Relaxed structures from a DFT study of interstitial F at the Σ5 (210)[001] symmetric tilt grain boundary in fluorite NiSi2

They can include metastable forms and reference structures, such as a clean host or a free molecule. Learned potentials proposed many of the starting structures, and made any amorphous part.

A slab (FNi84Si168), relaxed in r2SCAN with the first 42 atoms held:
253
Lattice="10.7722 0 0 5.3861 12.0437 0 0 0 38.74" pbc="T T F"
Si 4.012 5.509 17.195
Si 6.872 5.541 17.186
Si 9.374 5.605 17.165
Si 12.158 5.59 17.237
Si 12.091 11.531 17.195
Si 6.681 11.626 17.165
Si 9.465 11.612 17.237
Si 14.951 11.562 17.186
Ni 5.518 3.776 17.561
Ni 10.69 3.77 17.592
Ni 7.997 9.792 17.592
Ni 13.597 9.798 17.561
Si 9.658 1.778 18.172
Si 6.965 7.8 18.172
Si 6.601 1.78 18.279
Si 3.908 7.803 18.279
Si 2.777 2.06 18.673
Si 10.856 8.082 18.673
Si 12.164 4.05 19.293
Si 4.039 4.059 19.288
Ni 2.717 5.968 19.281
Si 9.471 10.072 19.293
Si 12.118 10.081 19.288
Ni 10.796 11.989 19.281
Si 9.286 4.133 19.361
Si 6.593 10.155 19.361
Si 6.804 3.947 19.474
Si 14.883 9.969 19.474
Ni 10.624 0.05 19.753
Ni 7.931 6.073 19.753
Si 1.223 1.742 20.458
Si 4.324 1.721 20.476
Ni 6.716 1.801 20.549
Si 9.167 1.834 20.487
Si 12.403 7.743 20.476
Ni 4.023 7.823 20.549
Si 9.302 7.764 20.458
Si 6.474 7.856 20.487
Ni 10.736 3.636 21.116
Ni 8.043 9.658 21.116
Ni 5.267 3.76 21.173
Ni 13.346 9.782 21.173
F 14.252 9.819 6.226
Si 9.518 1.798 6.485
Si 9.46 7.77 6.596
Si 7.081 7.929 6.625
Si 1.121 2.165 6.806
Ni 8.199 5.886 7.113
Ni 0.12 0.1 7.161
Si 9.82 4.127 7.448
Si 6.579 4.229 7.529
Si 6.881 10.276 7.529
Ni 9.275 9.955 7.64
Si 15.009 10.278 7.571
Si 4.092 4.229 7.661
Ni 12.311 4.194 7.74
Si 11.558 10.424 7.752
Ni 8.028 2.445 8.124
Ni 2.948 2.26 8.222
Ni 5.482 8.403 8.216
Ni 10.921 8.262 8.257
Si 4.166 0.308 8.506
Si 6.713 0.639 8.618
Si 12.241 6.43 8.592
Si 4.046 6.59 8.599
Si 9.371 0.623 8.722
Si 1.494 0.607 8.836
Si 6.788 6.548 8.762
Si 9.492 6.548 8.823
Ni 13.442 10.84 9.291
Ni 10.78 4.783 9.514
Ni 5.402 4.875 9.531
Ni 8.057 10.827 9.531
Si 1.436 3.013 9.852
Si 6.741 3.049 9.901
Si 9.408 3.006 9.893
Si 4.034 9.017 9.857
Si 9.45 9.019 9.866
Si 12.188 9.005 9.941
Si 4.115 3.022 9.978
Si 6.765 9.017 9.968
Ni 5.446 1.193 10.511
Ni 10.762 1.211 10.544
Ni 13.515 7.202 10.525
Ni 8.113 7.216 10.597
Si 12.146 11.443 11.103
Si 14.8 11.443 11.086
Si 9.488 11.468 11.146
Si 4.048 5.443 11.2
Si 9.448 5.421 11.189
Si 12.168 5.441 11.164
Si 6.76 5.453 11.212
Si 6.709 11.462 11.178
Ni 5.355 9.647 11.738
Ni 2.722 3.626 11.794
Ni 8.086 3.622 11.755
Ni 10.814 9.652 11.773
Si 1.35 1.84 12.313
Si 4.079 1.808 12.292
Si 6.755 1.81 12.303
Si 9.437 1.83 12.316
Si 4.051 7.827 12.316
Si 12.154 7.832 12.299
Si 6.732 7.853 12.329
Si 9.462 7.866 12.336
Ni 2.719 0.047 12.942
Ni 8.093 0.017 12.919
Ni 5.391 6.061 12.998
Ni 10.812 6.068 12.97
Si 6.735 4.252 13.531
Si 9.459 4.265 13.522
Si 6.749 10.293 13.506
Si 14.809 10.271 13.523
Si 4.054 4.247 13.593
Si 12.141 4.256 13.577
Si 9.447 10.286 13.555
Si 12.137 10.271 13.578
Ni 5.411 2.421 14.081
Ni 10.776 2.45 14.098
Ni 13.482 8.443 14.089
Ni 8.077 8.486 14.092
Si 6.76 0.639 14.73
Si 1.38 0.693 14.745
Si 9.426 0.657 14.714
Si 9.456 6.721 14.747
Si 4.038 0.674 14.774
Si 4.057 6.67 14.768
Si 6.737 6.693 14.753
Si 12.123 6.693 14.79
Ni 8.101 4.909 15.273
Ni 5.404 10.93 15.269
Ni 2.702 4.893 15.38
Ni 10.78 10.923 15.366
Si 4.082 3.051 15.945
Si 6.774 3.058 15.858
Si 9.423 3.099 15.857
Si 4.081 9.083 15.858
Si 6.728 9.124 15.858
Si 12.154 9.081 15.945
Si 12.103 3.082 15.956
Si 9.411 9.115 15.952
Ni 8.098 1.268 16.545
Ni 2.689 1.303 16.555
Ni 5.402 7.298 16.569
Ni 10.762 7.329 16.556
Si 12.157 5.449 21.506
Si 4.002 5.648 21.487
Si 9.464 11.47 21.507
Si 12.081 11.669 21.488
Si 9.384 5.471 21.585
Si 6.69 11.493 21.585
Si 6.712 5.464 21.665
Si 14.791 11.485 21.665
Ni 2.716 1.215 22.196
Ni 10.795 7.237 22.196
Ni 8.157 1.229 22.424
Ni 5.464 7.251 22.425
Si 1.355 3.01 22.842
Si 6.722 3.005 22.783
Si 9.435 9.033 22.842
Si 14.801 9.027 22.783
Si 4.016 3.032 22.877
Si 9.463 3.027 22.934
Si 6.77 9.049 22.933
Si 12.095 9.055 22.877
Ni 8.104 4.832 23.442
Ni 2.672 4.867 23.363
Ni 5.411 10.854 23.442
Ni 10.751 10.889 23.364
Si 1.388 0.596 24.016
Si 4.037 0.62 24.006
Si 9.467 6.618 24.016
Si 12.117 6.642 24.006
Si 6.736 0.591 24.078
Si 9.473 0.592 24.109
Si 4.043 6.613 24.078
Si 6.78 6.614 24.11
Ni 5.386 2.394 24.643
Ni 13.465 8.416 24.643
Ni 10.85 2.389 24.69
Ni 8.157 8.411 24.69
Si 4.048 4.213 25.195
Si 6.739 4.181 25.232
Si 9.46 4.192 25.241
Si 12.16 4.219 25.22
Si 6.767 10.213 25.241
Si 9.467 10.241 25.221
Si 12.127 10.235 25.195
Si 14.818 10.203 25.232
Ni 10.803 6.004 25.789
Ni 8.109 12.026 25.79
Ni 5.392 5.978 25.869
Ni 13.471 12 25.868
Si 4.072 1.769 26.445
Si 12.151 7.791 26.445
Si 1.394 1.757 26.468
Si 6.736 1.776 26.458
Si 9.443 1.756 26.452
Si 4.043 7.798 26.458
Si 6.75 7.778 26.451
Si 9.473 7.779 26.468
Ni 2.746 3.577 27.003
Ni 8.095 3.551 27.009
Ni 5.402 9.573 27.009
Ni 10.825 9.599 27.003
Si 9.423 5.381 27.587
Si 12.162 5.386 27.581
Si 6.73 11.403 27.587
Si 9.469 11.408 27.581
Si 6.748 5.339 27.677
Si 4.068 5.363 27.678
Si 12.147 11.385 27.678
Si 14.827 11.361 27.677
Ni 10.784 1.12 28.191
Ni 5.408 1.159 28.22
Ni 8.091 7.142 28.19
Ni 13.487 7.181 28.22
Si 1.336 2.936 28.802
Si 9.415 8.958 28.802
Si 4.05 2.944 28.889
Si 9.45 2.913 28.853
Si 6.757 8.935 28.852
Si 12.129 8.966 28.889
Si 6.77 2.967 28.96
Si 4.077 8.989 28.96
Ni 10.787 4.752 29.221
Ni 8.094 10.773 29.221
Ni 5.401 4.742 29.411
Ni 13.48 10.764 29.411
Si 3.984 0.49 29.995
Si 6.825 0.529 30.021
Si 12.063 6.512 29.996
Si 4.132 6.551 30.021
Si 9.498 0.491 30.105
Si 6.805 6.513 30.105
Si 1.238 0.382 30.211
Si 9.317 6.404 30.211
Ni 2.58 2.253 30.549
Ni 10.66 8.275 30.549
Ni 8.192 2.323 30.626
Ni 5.499 8.345 30.626
Si 9.596 4.1 31.179
Si 12.042 4.114 31.161
Si 6.903 10.122 31.179
Si 9.349 10.136 31.161
Si 4.047 4.04 31.254
Si 12.126 10.062 31.253
Ni 2.7 5.903 31.626
Ni 10.778 11.925 31.626
Si 6.527 1.872 32.074
Si 3.834 7.894 32.074
Si 4.155 1.774 32.237
Si 12.234 7.796 32.237

A slab (FNi84Si168), relaxed in r2SCAN with the first 42 atoms held:
253
Lattice="10.7722 0 0 5.3861 12.0437 0 0 0 38.74" pbc="T T F"
Si 4.012 5.509 17.195
Si 6.872 5.541 17.186
Si 9.374 5.605 17.165
Si 12.158 5.59 17.237
Si 12.091 11.531 17.195
Si 6.681 11.626 17.165
Si 9.465 11.612 17.237
Si 14.951 11.562 17.186
Ni 5.518 3.776 17.561
Ni 10.69 3.77 17.592
Ni 7.997 9.792 17.592
Ni 13.597 9.798 17.561
Si 9.658 1.778 18.172
Si 6.965 7.8 18.172
Si 6.601 1.78 18.279
Si 3.908 7.803 18.279
Si 2.777 2.06 18.673
Si 10.856 8.082 18.673
Si 12.164 4.05 19.293
Si 4.039 4.059 19.288
Ni 2.717 5.968 19.281
Si 9.471 10.072 19.293
Si 12.118 10.081 19.288
Ni 10.796 11.989 19.281
Si 9.286 4.133 19.361
Si 6.593 10.155 19.361
Si 6.804 3.947 19.474
Si 14.883 9.969 19.474
Ni 10.624 0.05 19.753
Ni 7.931 6.073 19.753
Si 1.223 1.742 20.458
Si 4.324 1.721 20.476
Ni 6.716 1.801 20.549
Si 9.167 1.834 20.487
Si 12.403 7.743 20.476
Ni 4.023 7.823 20.549
Si 9.302 7.764 20.458
Si 6.474 7.856 20.487
Ni 10.736 3.636 21.116
Ni 8.043 9.658 21.116
Ni 5.267 3.76 21.173
Ni 13.346 9.782 21.173
F 4.113 4.535 6.152
Si 9.6 1.8 6.526
Si 6.845 7.82 6.492
Si 1.219 1.924 6.749
Si 9.219 8.15 6.777
Ni 8.196 6.059 7.116
Ni 5.483 11.958 7.116
Si 9.629 4.192 7.514
Si 7.089 10.175 7.454
Si 14.689 10.245 7.53
Si 6.923 4.232 7.6
Si 12.184 10.231 7.64
Ni 12.063 4.052 7.714
Si 3.553 4.435 7.657
Ni 9.564 10.196 7.731
Ni 5.362 8.453 8.135
Ni 8.108 2.358 8.186
Ni 11.004 8.278 8.212
Ni 2.832 2.275 8.271
Si 12.241 6.343 8.497
Si 4.142 0.425 8.586
Si 6.718 0.527 8.618
Si 4.038 6.66 8.644
Si 6.716 6.622 8.723
Si 1.414 0.53 8.831
Si 9.458 0.541 8.764
Si 9.545 6.602 8.817
Ni 5.35 4.806 9.284
Ni 10.727 4.796 9.546
Ni 8.087 10.82 9.522
Ni 13.49 10.875 9.522
Si 9.5 9.034 9.844
Si 1.363 3.007 9.897
Si 4.116 2.963 9.949
Si 6.727 3.003 9.889
Si 9.432 2.981 9.936
Si 6.729 9.033 9.897
Si 4.053 9.056 9.902
Si 12.183 9.036 9.966
Ni 5.441 1.167 10.534
Ni 8.069 7.235 10.547
Ni 13.509 7.192 10.49
Ni 10.786 1.198 10.597
Si 4.064 5.413 11.094
Si 6.719 5.421 11.091
Si 12.164 5.433 11.149
Si 9.404 5.448 11.191
Si 6.744 11.445 11.191
Si 9.475 11.459 11.17
Si 12.132 11.454 11.195
Si 14.836 11.47 11.209
Ni 8.055 3.627 11.739
Ni 2.743 3.63 11.777
Ni 5.39 9.637 11.751
Ni 10.801 9.642 11.789
Si 1.375 1.846 12.332
Si 4.076 1.807 12.303
Si 6.749 1.805 12.315
Si 9.421 1.832 12.333
Si 4.052 7.824 12.288
Si 6.743 7.849 12.318
Si 12.156 7.822 12.283
Si 9.431 7.858 12.311
Ni 5.392 6.038 12.913
Ni 2.726 0.046 12.968
Ni 8.084 0.035 12.995
Ni 10.801 6.069 12.958
Si 6.729 4.252 13.526
Si 9.442 4.27 13.507
Si 6.764 10.281 13.52
Si 14.814 10.271 13.53
Si 4.058 4.246 13.581
Si 12.143 4.263 13.559
Si 9.447 10.277 13.573
Si 12.131 10.267 13.59
Ni 5.407 2.42 14.088
Ni 10.772 2.463 14.094
Ni 13.49 8.439 14.071
Ni 8.084 8.47 14.097
Si 1.375 0.698 14.749
Si 4.065 6.659 14.726
Si 6.731 6.678 14.713
Si 9.46 6.715 14.75
Si 6.75 0.646 14.767
Si 4.042 0.671 14.788
Si 9.432 0.67 14.751
Si 12.118 6.695 14.78
Ni 8.097 4.909 15.27
Ni 5.406 10.929 15.271
Ni 2.704 4.899 15.369
Ni 10.78 10.914 15.379
Si 4.075 3.057 15.946
Si 6.775 3.061 15.859
Si 9.42 3.103 15.858
Si 4.079 9.078 15.854
Si 6.73 9.12 15.857
Si 12.161 9.071 15.941
Si 12.104 3.092 15.952
Si 9.409 9.103 15.956
Ni 5.404 7.29 16.543
Ni 2.684 1.307 16.556
Ni 8.097 1.275 16.567
Ni 10.768 7.326 16.558
Si 12.157 5.448 21.507
Si 4.002 5.647 21.487
Si 9.464 11.471 21.507
Si 12.082 11.67 21.487
Si 9.384 5.471 21.585
Si 6.691 11.493 21.585
Si 6.712 5.463 21.665
Si 14.791 11.486 21.666
Ni 2.716 1.215 22.196
Ni 10.795 7.236 22.196
Ni 8.158 1.229 22.425
Ni 5.465 7.25 22.424
Si 1.356 3.011 22.842
Si 6.722 3.005 22.782
Si 9.435 9.032 22.842
Si 14.802 9.027 22.783
Si 4.016 3.032 22.877
Si 9.464 3.026 22.934
Si 6.771 9.048 22.934
Si 12.096 9.054 22.876
Ni 8.105 4.832 23.442
Ni 2.673 4.867 23.364
Ni 5.412 10.854 23.442
Ni 10.752 10.888 23.363
Si 1.39 0.596 24.017
Si 4.039 0.62 24.006
Si 9.469 6.618 24.017
Si 12.118 6.641 24.006
Si 6.737 0.591 24.078
Si 9.474 0.592 24.109
Si 4.044 6.613 24.078
Si 6.781 6.614 24.109
Ni 5.388 2.394 24.643
Ni 13.467 8.416 24.643
Ni 10.851 2.389 24.691
Ni 8.158 8.411 24.691
Si 4.049 4.213 25.195
Si 6.74 4.181 25.232
Si 9.462 4.192 25.241
Si 12.161 4.219 25.221
Si 6.769 10.213 25.241
Si 9.469 10.241 25.221
Si 12.129 10.235 25.195
Si 14.819 10.203 25.232
Ni 10.804 6.004 25.79
Ni 8.111 12.026 25.79
Ni 5.394 5.979 25.868
Ni 13.473 12 25.869
Si 4.074 1.769 26.446
Si 12.153 7.791 26.446
Si 1.396 1.757 26.468
Si 6.738 1.776 26.458
Si 9.445 1.756 26.452
Si 4.045 7.798 26.458
Si 6.752 7.778 26.452
Si 9.475 7.779 26.468
Ni 2.747 3.577 27.003
Ni 8.097 3.551 27.009
Ni 5.404 9.572 27.009
Ni 10.827 9.599 27.003
Si 9.425 5.381 27.587
Si 12.164 5.386 27.581
Si 6.732 11.403 27.587
Si 9.471 11.408 27.581
Si 6.75 5.34 27.677
Si 4.07 5.362 27.678
Si 12.149 11.384 27.678
Si 14.829 11.361 27.677
Ni 10.786 1.12 28.191
Ni 5.41 1.159 28.22
Ni 8.093 7.142 28.191
Ni 13.49 7.181 28.22
Si 1.338 2.936 28.802
Si 9.418 8.958 28.802
Si 4.053 2.943 28.889
Si 9.453 2.913 28.853
Si 6.759 8.934 28.853
Si 12.132 8.965 28.889
Si 6.772 2.967 28.96
Si 4.079 8.989 28.96
Ni 10.789 4.751 29.221
Ni 8.096 10.773 29.221
Ni 5.404 4.742 29.411
Ni 13.483 10.764 29.411
Si 3.986 0.49 29.996
Si 6.827 0.529 30.021
Si 12.066 6.512 29.996
Si 4.134 6.551 30.021
Si 9.5 0.49 30.105
Si 6.807 6.512 30.105
Si 1.24 0.382 30.212
Si 9.319 6.404 30.212
Ni 2.583 2.253 30.549
Ni 10.662 8.275 30.549
Ni 8.195 2.323 30.627
Ni 5.501 8.345 30.627
Si 9.598 4.099 31.179
Si 12.044 4.114 31.161
Si 6.905 10.121 31.179
Si 9.351 10.135 31.161
Si 4.05 4.039 31.254
Si 12.128 10.061 31.253
Ni 2.702 5.902 31.625
Ni 10.781 11.924 31.626
Si 6.53 1.87 32.075
Si 3.838 7.89 32.077
Si 4.158 1.774 32.237
Si 12.238 7.796 32.237

A slab (FNi84Si168), relaxed in r2SCAN with the first 42 atoms held:
253
Lattice="10.7722 0 0 5.3861 12.0437 0 0 0 38.74" pbc="T T F"
Si 4.012 5.509 17.195
Si 6.872 5.541 17.186
Si 9.374 5.605 17.165
Si 12.158 5.59 17.237
Si 12.091 11.531 17.195
Si 6.681 11.626 17.165
Si 9.465 11.612 17.237
Si 14.951 11.562 17.186
Ni 5.518 3.776 17.561
Ni 10.69 3.77 17.592
Ni 7.997 9.792 17.592
Ni 13.597 9.798 17.561
Si 9.658 1.778 18.172
Si 6.965 7.8 18.172
Si 6.601 1.78 18.279
Si 3.908 7.803 18.279
Si 2.777 2.06 18.673
Si 10.856 8.082 18.673
Si 12.164 4.05 19.293
Si 4.039 4.059 19.288
Ni 2.717 5.968 19.281
Si 9.471 10.072 19.293
Si 12.118 10.081 19.288
Ni 10.796 11.989 19.281
Si 9.286 4.133 19.361
Si 6.593 10.155 19.361
Si 6.804 3.947 19.474
Si 14.883 9.969 19.474
Ni 10.624 0.05 19.753
Ni 7.931 6.073 19.753
Si 1.223 1.742 20.458
Si 4.324 1.721 20.476
Ni 6.716 1.801 20.549
Si 9.167 1.834 20.487
Si 12.403 7.743 20.476
Ni 4.023 7.823 20.549
Si 9.302 7.764 20.458
Si 6.474 7.856 20.487
Ni 10.736 3.636 21.116
Ni 8.043 9.658 21.116
Ni 5.267 3.76 21.173
Ni 13.346 9.782 21.173
Si 9.518 1.738 6.508
Si 6.821 7.759 6.506
Si 1.121 2.016 6.763
Si 9.196 8.043 6.766
Ni 8.137 5.954 7.137
Ni 5.445 11.974 7.136
Si 9.698 4.137 7.478
Si 6.624 4.196 7.548
Si 7.007 10.157 7.477
Si 14.701 10.218 7.548
Si 4.1 4.178 7.63
Si 12.178 10.2 7.631
Ni 12.171 4.11 7.698
Ni 9.484 10.135 7.699
Ni 8.037 2.371 8.142
Ni 5.342 8.393 8.142
Ni 2.887 2.254 8.202
Ni 10.965 8.275 8.203
Si 12.219 6.392 8.549
Si 4.14 0.371 8.55
Si 6.697 0.512 8.59
Si 4.003 6.533 8.589
Si 1.442 0.541 8.798
Si 9.409 0.558 8.764
Si 6.715 6.58 8.765
Si 9.52 6.563 8.798
Ni 5.394 4.84 9.512
Ni 10.762 4.782 9.516
Ni 8.069 10.804 9.515
Ni 13.472 10.862 9.512
Si 1.409 3.007 9.841
Si 9.489 9.029 9.842
Si 6.738 3.007 9.899
Si 9.412 2.984 9.894
Si 4.044 9.029 9.899
Si 6.718 9.006 9.894
Si 4.093 2.992 9.952
Si 12.172 9.013 9.952
Ni 5.423 1.169 10.507
Ni 13.502 7.191 10.507
Ni 10.792 1.21 10.558
Ni 8.099 7.232 10.558
Si 4.044 5.434 11.184
Si 6.761 5.443 11.184
Si 9.428 5.427 11.175
Si 12.161 5.43 11.155
Si 6.735 11.449 11.174
Si 9.467 11.451 11.155
Si 12.123 11.456 11.185
Si 14.839 11.464 11.184
Ni 8.085 3.613 11.747
Ni 5.392 9.635 11.747
Ni 2.723 3.622 11.784
Ni 10.802 9.643 11.785
Si 1.362 1.84 12.322
Si 4.072 1.803 12.291
Si 6.748 1.801 12.296
Si 9.443 1.827 12.322
Si 4.055 7.823 12.296
Si 6.75 7.849 12.322
Si 12.151 7.825 12.291
Si 9.441 7.862 12.322
Ni 2.72 0.043 12.957
Ni 8.093 0.036 12.978
Ni 5.399 6.058 12.978
Ni 10.799 6.065 12.957
Si 6.737 4.249 13.523
Si 9.454 4.261 13.517
Si 6.761 10.283 13.517
Si 14.816 10.271 13.523
Si 4.057 4.248 13.581
Si 12.136 4.256 13.565
Si 9.443 10.278 13.565
Si 12.137 10.27 13.581
Ni 5.41 2.419 14.076
Ni 10.777 2.452 14.103
Ni 13.489 8.441 14.076
Ni 8.084 8.474 14.103
Si 1.379 0.691 14.747
Si 9.43 0.666 14.745
Si 6.737 6.688 14.745
Si 9.458 6.713 14.747
Si 6.757 0.647 14.755
Si 4.039 0.673 14.777
Si 4.064 6.669 14.755
Si 12.119 6.695 14.777
Ni 8.098 4.905 15.271
Ni 5.405 10.926 15.271
Ni 2.702 4.898 15.369
Ni 10.781 10.92 15.369
Si 4.079 3.054 15.94
Si 6.773 3.056 15.856
Si 9.422 3.098 15.859
Si 4.08 9.078 15.856
Si 6.729 9.12 15.859
Si 12.159 9.076 15.94
Si 12.106 3.088 15.955
Si 9.413 9.11 15.955
Ni 2.688 1.305 16.555
Ni 8.096 1.273 16.565
Ni 5.403 7.295 16.565
Ni 10.767 7.327 16.555
Si 12.157 5.449 21.508
Si 4.002 5.647 21.489
Si 9.463 11.471 21.507
Si 12.082 11.67 21.487
Si 9.384 5.471 21.585
Si 6.691 11.494 21.582
Si 6.712 5.464 21.667
Si 14.79 11.487 21.661
Ni 2.716 1.216 22.195
Ni 10.795 7.237 22.197
Ni 8.157 1.23 22.424
Ni 5.463 7.251 22.425
Si 1.356 3.01 22.843
Si 6.722 3.006 22.784
Si 9.434 9.033 22.842
Si 14.8 9.027 22.784
Si 4.016 3.033 22.877
Si 9.464 3.026 22.934
Si 6.77 9.048 22.932
Si 12.095 9.054 22.877
Ni 8.106 4.832 23.443
Ni 2.672 4.866 23.366
Ni 5.411 10.857 23.432
Ni 10.75 10.889 23.364
Si 1.389 0.595 24.015
Si 4.038 0.622 24.006
Si 9.47 6.617 24.019
Si 12.116 6.64 24.009
Si 6.736 0.592 24.077
Si 9.472 0.591 24.108
Si 4.043 6.611 24.078
Si 6.78 6.612 24.107
Ni 5.388 2.396 24.645
Ni 13.464 8.414 24.648
Ni 10.851 2.386 24.692
Ni 8.156 8.409 24.688
Si 4.049 4.213 25.197
Si 6.741 4.18 25.233
Si 9.463 4.189 25.242
Si 12.16 4.218 25.223
Si 6.769 10.217 25.229
Si 9.466 10.239 25.222
Si 12.125 10.235 25.194
Si 14.816 10.206 25.219
Ni 10.805 6.002 25.795
Ni 8.11 12.027 25.789
Ni 5.394 5.979 25.867
Ni 13.47 11.999 25.868
Si 4.071 1.769 26.446
Si 6.753 7.778 26.45
Si 1.394 1.756 26.471
Si 6.736 1.774 26.459
Si 9.447 1.752 26.453
Si 4.045 7.796 26.462
Si 9.474 7.778 26.465
Si 12.151 7.789 26.451
Ni 8.101 3.546 27.008
Ni 2.744 3.575 27.004
Ni 5.402 9.581 26.983
Ni 10.82 9.596 27.003
Si 9.426 5.378 27.589
Si 12.167 5.387 27.588
Si 6.732 11.399 27.586
Si 9.466 11.406 27.58
Si 6.752 5.336 27.673
Si 4.073 5.358 27.677
Si 12.143 11.382 27.676
Si 14.826 11.362 27.674
Ni 10.786 1.117 28.198
Ni 5.406 1.154 28.221
Ni 8.098 7.137 28.192
Ni 13.494 7.177 28.234
Si 1.337 2.938 28.804
Si 6.753 8.932 28.823
Si 9.423 8.947 28.818
Si 4.048 2.939 28.892
Si 9.453 2.914 28.857
Si 4.07 8.994 28.918
Si 12.129 8.967 28.884
Si 6.774 2.959 28.951
Ni 10.791 4.757 29.227
Ni 8.092 10.76 29.22
Ni 5.41 4.729 29.402
Ni 13.477 10.765 29.407
Si 3.976 0.482 29.992
Si 6.822 0.527 30.024
Si 4.15 6.526 30.047
Si 12.067 6.523 30.006
Si 9.49 0.486 30.103
Si 6.795 6.521 30.1
Si 1.232 0.369 30.224
Si 9.327 6.416 30.208
Ni 2.572 2.241 30.551
Ni 8.19 2.323 30.627
Ni 5.46 8.344 30.58
Ni 10.68 8.283 30.564
Si 9.588 4.104 31.18
Si 12.033 4.101 31.165
Si 6.884 10.088 31.16
Si 9.339 10.137 31.175
Si 4.057 4.03 31.258
Si 12.112 10.072 31.255
Ni 2.695 5.877 31.619
Ni 10.77 11.934 31.626
Si 6.51 1.889 32.066
Si 3.872 7.9 32.136
Si 4.137 1.765 32.246
Si 12.24 7.782 32.262
F 4.448 7.778 33.63
